Relaxed structures from a DFT study of Cr on B's site in BN (F-43m)

They can include metastable forms and reference structures, such as a clean host or a free molecule. Learned potentials proposed many of the starting structures, and made any amorphous part.

A periodic cell (B127CrN128, charge +1, net moment 2 μB), relaxed in HSE06:
256
Lattice="-7.1926 7.1926 7.1926 7.1926 -7.1926 7.1926 7.1926 7.1926 -7.1926" pbc="T T T"
B 7.194 5.347 -5.347
B 5.347 7.195 -5.347
N 4.494 4.495 -4.494
N 8.095 4.47 -4.47
N 6.292 6.293 -4.49
N 4.47 8.095 -4.47
B 3.596 3.597 -3.596
B 7.191 3.582 -3.581
B 5.389 5.389 -3.587
B 3.581 7.192 -3.581
N 4.5 2.7 -2.699
N 8.09 2.691 -2.691
N 2.699 4.5 -2.699
N 6.293 4.494 -2.694
N 4.494 6.294 -2.694
N 2.691 8.091 -2.691
B 3.612 1.804 -1.804
B 7.192 1.795 -1.794
B 10.779 1.804 -1.803
B 1.804 3.612 -1.804
B 5.397 3.598 -1.795
B 8.988 3.595 -1.795
B 3.597 5.397 -1.795
B 7.192 5.394 -1.794
B 1.795 7.192 -1.794
B 5.394 7.192 -1.794
B 3.595 8.988 -1.795
B 1.803 10.78 -1.803
N 1.016 1.016 -1.016
N 4.497 0.9 -0.9
N 8.091 0.898 -0.898
N 11.682 0.9 -0.9
N 2.722 2.722 -0.902
N 6.294 2.697 -0.898
N 9.887 2.699 -0.899
N 0.9 4.497 -0.9
N 4.502 4.502 -0.898
N 8.09 4.496 -0.899
N 2.697 6.294 -0.898
N 6.295 6.295 -0.898
N 0.898 8.091 -0.898
N 4.496 8.091 -0.899
N 2.699 9.887 -0.899
N 0.9 11.683 -0.9
Cr 0 0 0
B 3.607 0 0
B 7.192 0 0
B 10.778 0 0
B 1.845 1.845 -0.002
B 5.398 1.799 0.001
B 8.987 1.799 0
B 0 3.607 0
B 3.611 3.611 0.001
B 7.192 3.596 0
B 1.799 5.398 0.001
B 5.398 5.398 0.001
B 0 7.193 0
B 3.596 7.193 0
B 1.799 8.987 0
B 0 10.778 0
N 4.497 -0.9 0.9
N 8.091 -0.898 0.898
N 11.682 -0.9 0.9
N 2.702 0.9 0.9
N 6.294 0.898 0.898
N 9.888 0.9 0.9
N 0.9 2.703 0.9
N 4.498 2.699 0.899
N 8.091 2.697 0.898
N -0.9 4.497 0.9
N 2.699 4.499 0.899
N 6.294 4.496 0.899
N 0.898 6.294 0.898
N 4.496 6.295 0.899
N -0.898 8.091 0.898
N 2.697 8.092 0.898
N 0.9 9.888 0.9
N -0.9 11.683 0.9
N 1.016 -1.016 1.016
N -1.016 1.016 1.016
B 3.612 -1.804 1.805
B 7.192 -1.795 1.795
B 10.779 -1.803 1.804
B 1.845 -0.002 1.846
B 5.398 0.001 1.799
B 8.987 -0.001 1.799
B -0.002 1.845 1.846
B 3.605 1.804 1.804
B 7.193 1.795 1.795
B 10.773 1.804 1.805
B -1.805 3.612 1.805
B 1.803 3.606 1.804
B 5.397 3.595 1.796
B 8.988 3.598 1.796
B 0 5.398 1.799
B 3.595 5.397 1.796
B 7.193 5.394 1.795
B -1.795 7.192 1.795
B 1.795 7.193 1.795
B 5.394 7.193 1.795
B -0.001 8.987 1.799
B 3.597 8.988 1.796
B -1.804 10.78 1.804
B 1.804 10.773 1.805
N 4.5 -2.7 2.7
N 8.09 -2.691 2.691
N 2.722 -0.902 2.722
N 6.294 -0.898 2.697
N 9.887 -0.899 2.699
N 0.9 0.9 2.703
N 4.498 0.899 2.699
N 8.091 0.898 2.697
N -0.903 2.722 2.722
N 2.698 2.698 2.698
N 6.294 2.691 2.691
N 9.885 2.7 2.7
N -2.7 4.5 2.7
N 0.899 4.499 2.699
N 4.493 4.493 2.693
N 8.092 4.494 2.694
N -0.898 6.294 2.697
N 2.691 6.295 2.691
N 6.293 6.293 2.695
N -2.691 8.091 2.691
N 0.898 8.092 2.697
N 4.494 8.092 2.694
N -0.899 9.887 2.699
N 2.699 9.885 2.7
B 3.596 -3.597 3.597
B 7.191 -3.582 3.582
B 1.804 -1.804 3.612
B 5.397 -1.795 3.598
B 8.988 -1.795 3.595
B 0 0 3.607
B 3.611 0.001 3.611
B 7.192 0 3.597
B -1.805 1.804 3.612
B 1.803 1.804 3.606
B 5.397 1.796 3.595
B 8.988 1.796 3.598
B -3.597 3.597 3.597
B 0.001 3.611 3.611
B 3.596 3.596 3.596
B 7.193 3.582 3.582
B -1.796 5.397 3.598
B 1.795 5.397 3.595
B 5.388 5.388 3.581
B -3.582 7.192 3.582
B 0 7.193 3.597
B 3.581 7.194 3.582
B -1.796 8.988 3.595
B 1.795 8.988 3.598
N 4.494 -4.495 4.495
N 8.095 -4.47 4.471
N 2.699 -2.7 4.501
N 6.293 -2.694 4.494
N 0.9 -0.9 4.498
N 4.502 -0.898 4.502
N 8.09 -0.899 4.496
N -0.9 0.9 4.498
N 2.699 0.899 4.499
N 6.294 0.899 4.496
N -2.7 2.7 4.501
N 0.899 2.699 4.499
N 4.493 2.692 4.493
N 8.092 2.694 4.494
N -4.495 4.495 4.495
N -0.898 4.502 4.502
N 2.692 4.493 4.493
N 6.29 4.47 4.471
N -2.694 6.294 4.494
N 0.899 6.295 4.496
N 4.47 6.29 4.471
N -4.471 8.095 4.471
N -0.899 8.091 4.496
N 2.694 8.092 4.494
B 7.194 -5.347 5.348
B 7.19 5.347 5.348
B -5.347 7.195 5.348
B 5.347 7.191 5.348
B 5.389 -3.587 5.389
B 3.597 -1.795 5.397
B 7.192 -1.795 5.394
B 1.799 0.001 5.398
B 5.398 0 5.398
B 0 1.799 5.398
B 3.595 1.796 5.397
B 7.193 1.795 5.394
B -1.796 3.598 5.397
B 1.795 3.595 5.397
B 5.388 3.581 5.389
B -3.587 5.389 5.389
B 0 5.398 5.398
B 3.58 5.388 5.389
B -1.795 7.192 5.394
B 1.795 7.193 5.394
N 6.176 6.177 6.177
N 6.292 -4.49 6.293
N 4.494 -2.694 6.294
N 2.697 -0.898 6.294
N 6.295 -0.899 6.295
N 0.898 0.898 6.294
N 4.496 0.899 6.295
N -0.898 2.697 6.294
N 2.691 2.691 6.295
N 6.293 2.695 6.293
N -2.694 4.494 6.294
N 0.899 4.496 6.295
N 4.47 4.47 6.29
N -4.49 6.293 6.293
N -0.899 6.295 6.295
N 2.695 6.293 6.293
B 5.347 -5.347 7.195
B 3.581 -3.582 7.192
B 1.795 -1.795 7.193
B 5.394 -1.795 7.192
B 0 0 7.193
B 3.596 0 7.193
B -1.795 1.795 7.193
B 1.795 1.795 7.193
B 5.394 1.795 7.194
B -3.582 3.582 7.192
B 0 3.596 7.193
B 3.581 3.582 7.194
B -5.347 5.347 7.195
B 5.347 5.347 7.191
B -1.795 5.394 7.192
B 1.795 5.394 7.194
N 4.47 -4.47 8.095
N 2.691 -2.691 8.091
N 0.898 -0.898 8.092
N 4.496 -0.899 8.091
N -0.898 0.898 8.092
N 2.697 0.898 8.092
N -2.691 2.691 8.091
N 0.898 2.697 8.092
N 4.494 2.694 8.092
N -4.471 4.47 8.095
N -0.899 4.496 8.091
N 2.694 4.494 8.092
B 3.595 -1.795 8.988
B 1.799 -0.001 8.988
B -0.001 1.799 8.988
B 3.597 1.796 8.988
B -1.796 3.595 8.988
B 1.795 3.598 8.988
N 2.699 -0.899 9.887
N 0.9 0.9 9.888
N -0.899 2.699 9.887
N 2.699 2.7 9.885
B 1.803 -1.803 10.78
B 0 0 10.779
B -1.804 1.804 10.78
B 1.804 1.804 10.774
N 0.9 -0.9 11.683
N -0.9 0.9 11.683

A periodic cell (B127CrN128, net moment 3 μB), relaxed in HSE06:
256
Lattice="-7.1926 7.1926 7.1926 7.1926 -7.1926 7.1926 7.1926 7.1926 -7.1926" pbc="T T T"
N 6.294 6.294 -4.495
B 3.602 3.602 -3.602
B 7.196 3.585 -3.586
B 5.396 5.396 -3.597
N 4.508 2.706 -2.704
N 8.092 2.69 -2.691
N 2.705 4.508 -2.704
N 6.297 4.497 -2.697
N 4.496 6.297 -2.697
N 2.69 8.092 -2.691
B 3.619 1.816 -1.806
B 7.194 1.796 -1.796
B 10.785 1.797 -1.798
B 1.816 3.619 -1.806
B 5.403 3.604 -1.799
B 8.99 3.594 -1.795
B 3.603 5.403 -1.799
B 7.194 5.396 -1.799
B 1.796 7.194 -1.796
B 5.395 7.195 -1.799
B 3.594 8.991 -1.795
B 1.796 10.785 -1.798
N 1.089 1.089 -1.031
N 4.501 0.904 -0.902
N 8.091 0.898 -0.898
N 2.75 2.75 -0.903
N 6.296 2.699 -0.899
N 9.887 2.698 -0.898
N 0.903 4.501 -0.902
N 4.512 4.512 -0.9
N 8.092 4.496 -0.899
N 2.699 6.297 -0.899
N 6.297 6.298 -0.9
N 0.898 8.091 -0.898
N 4.496 8.092 -0.899
N 2.698 9.888 -0.898
B 3.604 0.005 0.002
B 7.192 0 -0.001
B 5.398 1.801 -0.001
B 8.989 1.798 0.001
B 1.858 1.858 -0.015
B 0.005 3.604 0.002
B 3.621 3.622 -0.004
B 7.194 3.598 0
B 1.8 5.398 -0.001
B 5.402 5.402 -0.001
B 0 7.193 -0.001
B 3.598 7.194 0
B 1.798 8.989 0.001
N 4.499 -0.901 0.9
N 8.09 -0.898 0.896
N 2.71 0.905 0.898
N 6.295 0.897 0.896
N 9.886 0.9 0.9
N 0.904 2.711 0.898
N 4.503 2.702 0.897
N 8.091 2.698 0.899
N -0.901 4.499 0.9
N 2.701 4.503 0.897
N 6.296 4.498 0.899
N 0.897 6.295 0.896
N 4.497 6.296 0.899
N -0.898 8.09 0.896
N 2.698 8.091 0.899
N 0.9 9.886 0.9
N 1.014 -1.014 1.014
N -1.014 1.014 1.014
B 3.609 -1.804 1.805
B 7.193 -1.794 1.794
B 1.83 -0.012 1.824
B 5.396 -0.001 1.798
B 8.988 0.001 1.798
B 12.555 0.012 1.824
B -0.012 1.83 1.824
B 3.603 1.8 1.798
B 7.192 1.794 1.794
B 10.776 1.804 1.805
B -1.805 3.609 1.805
B 1.799 3.603 1.798
B 5.396 3.594 1.794
B 8.987 3.6 1.799
B -0.001 5.397 1.798
B 3.593 5.396 1.794
B 7.192 5.395 1.799
B -1.794 7.193 1.794
B 1.794 7.192 1.794
B 5.395 7.193 1.799
B 0 8.989 1.798
B 3.6 8.987 1.799
B 1.804 10.776 1.805
B 0.012 12.555 1.824
N 4.502 -2.702 2.702
N 8.091 -2.687 2.688
N 2.724 -0.903 2.721
N 6.294 -0.898 2.697
N 9.886 -0.897 2.697
N 0.898 0.899 2.697
N 4.499 0.897 2.697
N 8.091 0.898 2.697
N 11.661 0.903 2.721
N -0.903 2.724 2.721
N 2.696 2.696 2.694
N 6.294 2.687 2.688
N 9.883 2.702 2.702
N -2.702 4.502 2.702
N 0.897 4.499 2.697
N 4.489 4.49 2.688
N 8.09 4.496 2.698
N -0.899 6.294 2.697
N 2.687 6.294 2.688
N 6.292 6.292 2.698
N -2.687 8.091 2.688
N 0.898 8.091 2.697
N 4.496 8.09 2.698
N -0.897 9.886 2.697
N 2.702 9.883 2.701
N 0.903 11.661 2.721
B 3.6 -3.6 3.6
B 7.197 -3.579 3.581
B 1.805 -1.805 3.606
B 5.398 -1.798 3.599
B 8.991 -1.792 3.592
B 0 0 3.595
B 3.607 -0.003 3.606
B 7.192 0 3.596
B 10.777 0.003 3.606
B -1.805 1.805 3.606
B 1.796 1.797 3.596
B 5.394 1.792 3.592
B 8.987 1.797 3.599
B -3.6 3.6 3.6
B -0.003 3.608 3.606
B 3.59 3.59 3.591
B 7.188 3.579 3.581
B -1.798 5.398 3.599
B 1.792 5.394 3.592
B 5.382 5.383 3.58
B -3.579 7.197 3.581
B 0 7.193 3.596
B 3.578 7.188 3.581
B -1.792 8.991 3.592
B 1.797 8.987 3.599
N 4.498 -4.498 4.499
N 8.102 -4.456 4.46
N 2.701 -2.702 4.501
N 6.295 -2.694 4.494
N 0.9 -0.901 4.495
N 4.502 -0.9 4.502
N 8.091 -0.897 4.495
N -0.901 0.901 4.495
N 2.696 0.895 4.495
N 6.293 0.897 4.495
N -2.702 2.702 4.501
N 0.895 2.696 4.495
N 4.487 2.684 4.488
N 8.09 2.694 4.494
N -4.498 4.498 4.499
N -0.9 4.502 4.502
N 2.684 4.487 4.488
N 6.282 4.455 4.459
N -2.694 6.295 4.494
N 0.897 6.294 4.495
N 4.455 6.282 4.459
N -4.456 8.103 4.46
N -0.898 8.092 4.495
N 2.693 8.09 4.494
B 7.229 -5.34 5.36
B 5.396 -3.593 5.395
B 3.598 -1.798 5.397
B 7.194 -1.795 5.394
B 1.797 -0.002 5.394
B 5.396 -0.001 5.397
B -0.002 1.797 5.394
B 3.589 1.79 5.393
B 7.191 1.795 5.394
B -1.798 3.599 5.397
B 1.789 3.589 5.393
B 5.376 3.574 5.386
B 7.156 5.34 5.36
B -3.593 5.396 5.395
B -0.002 5.397 5.397
B 3.573 5.377 5.386
B -5.34 7.229 5.36
B -1.796 7.194 5.394
B 1.795 7.191 5.394
B 5.34 7.156 5.36
N 6.103 6.103 6.16
N 6.299 -4.488 6.295
N 4.495 -2.695 6.295
N 2.696 -0.899 6.294
N 6.294 -0.899 6.295
N 0.895 0.895 6.293
N 4.493 0.896 6.293
N -0.9 2.696 6.294
N 2.68 2.68 6.293
N 6.289 2.691 6.291
N 4.442 4.442 6.289
N -2.695 4.495 6.295
N 0.896 4.493 6.293
N 8.086 4.488 6.295
N -4.489 6.299 6.295
N -0.899 6.295 6.295
N 2.691 6.289 6.291
N 4.488 8.086 6.295
B 5.36 -5.36 7.211
B 3.584 -3.584 7.195
B 1.794 -1.795 7.193
B 5.394 -1.797 7.193
B 0 0 7.193
B 3.594 -0.001 7.193
B -1.795 1.795 7.193
B 1.79 1.79 7.192
B 5.392 1.794 7.192
B -3.584 3.584 7.195
B -0.002 3.595 7.193
B 3.571 3.571 7.189
B 7.188 3.589 7.194
B 5.334 5.335 7.177
B -5.36 5.36 7.211
B -1.797 5.394 7.193
B 1.794 5.392 7.192
B 3.588 7.188 7.194
N 4.468 -4.469 8.096
N 2.689 -2.69 8.092
N 0.897 -0.898 8.093
N 4.494 -0.899 8.092
N -0.898 0.897 8.093
N 2.695 0.896 8.092
N -2.69 2.69 8.092
N 0.896 2.695 8.092
N 4.491 2.69 8.09
N -4.469 4.468 8.096
N -0.899 4.495 8.092
N 2.689 4.491 8.09
N 6.288 4.482 8.091
N 4.482 6.288 8.091
B 3.592 -1.795 8.992
B 1.797 0 8.992
B 0 1.797 8.992
B 3.599 1.796 8.986
B -1.795 3.593 8.992
B 1.796 3.599 8.986
B 5.393 3.59 8.99
B 3.589 5.393 8.99
N 2.696 -0.897 9.891
N 0.9 0.901 9.891
N -0.898 2.697 9.891
N 2.703 2.703 9.881
N 4.497 4.497 9.887
B 1.797 -1.797 10.794
B 0 0 10.792
B -1.797 1.797 10.794
B 1.81 1.81 10.772
N 0.892 -0.892 11.699
N -0.892 0.892 11.699
Cr -0.001 -0.001 14.288

A periodic cell (B127CrN128, charge -1, net moment 4 μB), relaxed in HSE06:
256
Lattice="-7.1926 7.1926 7.1926 7.1926 -7.1926 7.1926 7.1926 7.1926 -7.1926" pbc="T T T"
N 6.112 8.232 -6.112
B 7.229 5.376 -5.359
B 5.353 7.217 -5.353
N 4.499 4.502 -4.5
N 8.101 4.459 -4.455
N 6.294 6.296 -4.482
N 4.445 8.097 -4.446
B 3.604 3.604 -3.605
B 7.2 3.584 -3.582
B 5.399 5.399 -3.595
B 3.575 7.199 -3.576
B 5.379 9 -3.579
N 4.508 2.706 -2.707
N 8.092 2.687 -2.686
N 2.704 4.506 -2.705
N 6.297 4.495 -2.693
N 4.492 6.297 -2.692
N 2.681 8.094 -2.681
N 6.288 8.095 -2.691
N 4.485 9.898 -2.684
B 7.194 1.794 -1.795
B 10.787 1.794 -1.794
B 1.809 3.608 -1.81
B 5.4 3.601 -1.8
B 8.992 3.592 -1.792
B 3.6 5.4 -1.799
B 7.195 5.395 -1.797
B 1.791 7.195 -1.791
B 5.392 7.195 -1.797
B 3.588 8.995 -1.79
B 1.791 10.798 -1.791
N 4.501 0.902 -0.904
N 8.09 0.897 -0.897
N 11.673 0.897 -0.898
N 2.737 2.734 -0.909
N 6.295 2.697 -0.899
N 9.885 2.698 -0.895
N 0.901 4.495 -0.902
N 4.506 4.506 -0.9
N 8.091 4.496 -0.897
N 2.695 6.294 -0.898
N 6.295 6.296 -0.898
N 0.895 8.093 -0.895
N 4.493 8.092 -0.897
N 2.695 9.891 -0.894
N 0.893 11.695 -0.893
Cr -0.001 0 0
B 3.6 0 0
B 7.192 0 0
B 10.784 0 0
B 1.833 1.817 -0.037
B 5.395 1.798 -0.003
B 8.989 1.798 0.002
B 12.551 1.817 0.037
B -0.001 3.587 0
B 3.61 3.609 -0.008
B 7.192 3.597 0
B 10.774 3.609 0.007
B 1.796 5.392 -0.002
B 5.397 5.399 -0.002
B -0.001 7.193 0
B 3.594 7.193 0
B 1.796 8.994 0.002
B -0.001 10.798 0
N 4.501 -0.902 0.903
N 8.09 -0.896 0.897
N 11.673 -0.897 0.897
N 2.711 0.897 0.897
N 6.294 0.897 0.897
N 9.883 0.902 0.903
N 0.893 2.691 0.893
N 4.499 2.698 0.895
N 8.089 2.697 0.899
N 11.647 2.734 0.909
N -0.902 4.495 0.902
N 2.695 4.494 0.894
N 6.293 4.496 0.897
N 0.895 6.293 0.895
N 4.493 6.293 0.896
N -0.896 8.093 0.895
N 2.695 8.092 0.898
N 0.901 9.891 0.902
N -0.894 11.695 0.893
N 1.08 -1.039 1.08
B 3.613 -1.807 1.813
B 7.194 -1.794 1.794
B 10.787 -1.793 1.793
B 1.839 -0.024 1.839
B 5.395 -0.002 1.8
B 8.989 0.002 1.8
B -0.038 1.817 1.834
B 3.597 1.794 1.793
B 7.19 1.794 1.795
B 10.771 1.807 1.813
B -1.81 3.608 1.81
B 1.791 3.587 1.791
B 5.392 3.592 1.791
B 8.984 3.601 1.8
B -0.003 5.392 1.796
B 3.588 5.391 1.79
B 7.19 5.395 1.797
B -1.792 7.195 1.791
B 1.791 7.191 1.791
B 5.392 7.191 1.797
B 0.002 8.994 1.796
B 3.6 8.986 1.799
B -1.792 10.798 1.791
B 1.809 10.777 1.81
N 4.508 -2.705 2.706
N 8.092 -2.687 2.686
N 2.747 -0.904 2.747
N 6.295 -0.899 2.699
N 9.884 -0.896 2.7
N 0.897 0.897 2.711
N 4.5 0.896 2.7
N 8.089 0.9 2.699
N -0.91 2.734 2.737
N 2.692 2.691 2.693
N 6.292 2.687 2.686
N 9.876 2.706 2.706
N -2.705 4.506 2.705
N 0.894 4.494 2.695
N 4.485 4.487 2.684
N 8.087 4.495 2.693
N -0.899 6.294 2.695
N 2.681 6.292 2.681
N 6.288 6.291 2.691
N -2.682 8.094 2.681
N 0.897 8.092 2.695
N 4.492 8.089 2.691
N -0.895 9.891 2.695
N 2.704 9.88 2.705
B 3.604 -3.604 3.604
B 1.813 -1.807 3.613
B 5.402 -1.802 3.604
B 8.991 -1.793 3.592
B -0.001 0 3.6
B 3.616 -0.006 3.617
B 7.192 0 3.598
B 1.793 1.794 3.597
B 5.393 1.793 3.592
B 8.982 1.802 3.604
B -3.605 3.604 3.604
B -0.008 3.609 3.61
B 3.588 3.589 3.588
B 7.185 3.584 3.582
B -1.8 5.4 3.6
B 1.79 5.391 3.588
B 5.379 5.386 3.579
B -3.576 7.199 3.575
B -0.001 7.193 3.594
B 3.575 7.187 3.575
B -1.791 8.995 3.588
B 1.798 8.986 3.6
N 4.445 6.288 4.445
N -4.446 8.097 4.445
N 2.706 -2.705 4.509
N 6.298 -2.698 4.497
N 0.903 -0.902 4.502
N 4.511 -0.901 4.511
N 8.09 -0.899 4.497
N 2.699 0.896 4.501
N 6.294 0.899 4.497
N 0.895 2.698 4.499
N 4.487 2.687 4.488
N 8.086 2.699 4.497
N -4.5 4.502 4.5
N -0.901 4.506 4.506
N 2.683 4.487 4.486
N 6.283 4.459 4.455
N -2.692 6.297 4.493
N 0.896 6.293 4.493
N -0.897 8.092 4.493
N 2.691 8.089 4.493
N 4.499 9.884 4.5
B 5.401 -3.605 5.401
B 3.604 -1.802 5.402
B 7.194 -1.801 5.396
B 1.799 -0.002 5.396
B 5.401 -0.002 5.401
B -0.003 1.798 5.395
B 3.592 1.793 5.393
B 7.19 1.801 5.396
B -1.801 3.601 5.401
B 1.791 3.592 5.392
B 5.382 3.585 5.383
B -3.596 5.399 5.399
B -0.003 5.399 5.398
B 3.579 5.386 5.379
B 7.155 5.376 5.359
B -5.354 7.217 5.353
B -1.797 7.195 5.393
B 1.796 7.191 5.393
B 5.353 7.168 5.353
B -3.58 9 5.379
N 6.112 6.154 6.112
N -6.113 8.232 6.112
N 6.299 -4.502 6.299
N 4.497 -2.698 6.298
N 2.699 -0.899 6.296
N 6.297 -0.9 6.297
N 0.897 0.897 6.294
N 4.497 0.899 6.295
N -0.9 2.697 6.295
N 2.686 2.687 6.292
N 6.29 2.698 6.291
N -2.694 4.495 6.297
N 0.896 4.496 6.293
N 4.455 4.459 6.283
N -4.482 6.296 6.295
N -0.899 6.296 6.295
N 2.69 6.291 6.289
B 1.794 -1.794 7.194
B 5.396 -1.801 7.195
B -0.001 0 7.192
B 3.598 0 7.192
B -1.795 1.794 7.194
B 1.794 1.794 7.191
B 5.396 1.801 7.19
B -3.583 3.584 7.2
B -0.001 3.597 7.192
B 3.582 3.584 7.185
B -5.359 5.376 7.23
B -1.798 5.395 7.195
B 1.797 5.395 7.19
B 5.358 5.376 7.155
N 2.686 -2.687 8.093
N 0.897 -0.896 8.091
N 4.497 -0.899 8.09
N -0.898 0.897 8.091
N 2.699 0.9 8.089
N -2.687 2.687 8.093
N 0.898 2.697 8.09
N 4.497 2.699 8.087
N -4.456 4.459 8.102
N -0.898 4.496 8.092
N 2.693 4.495 8.088
B 3.592 -1.793 8.992
B 1.799 0.002 8.989
B 0.002 1.798 8.99
B 3.604 1.802 8.983
B -1.792 3.592 8.993
B 1.8 3.601 8.984
N 2.699 -0.896 9.884
N 0.903 0.902 9.883
N -0.896 2.698 9.886
N 2.706 2.706 9.876
B 1.793 -1.793 10.788
B -0.001 0 10.785
B -1.794 1.794 10.788
B 1.813 1.807 10.772
B 0.007 3.609 10.775
N 0.909 2.734 11.648
N 0.897 -0.897 11.674
N -0.898 0.897 11.674
B 0.036 1.817 12.551
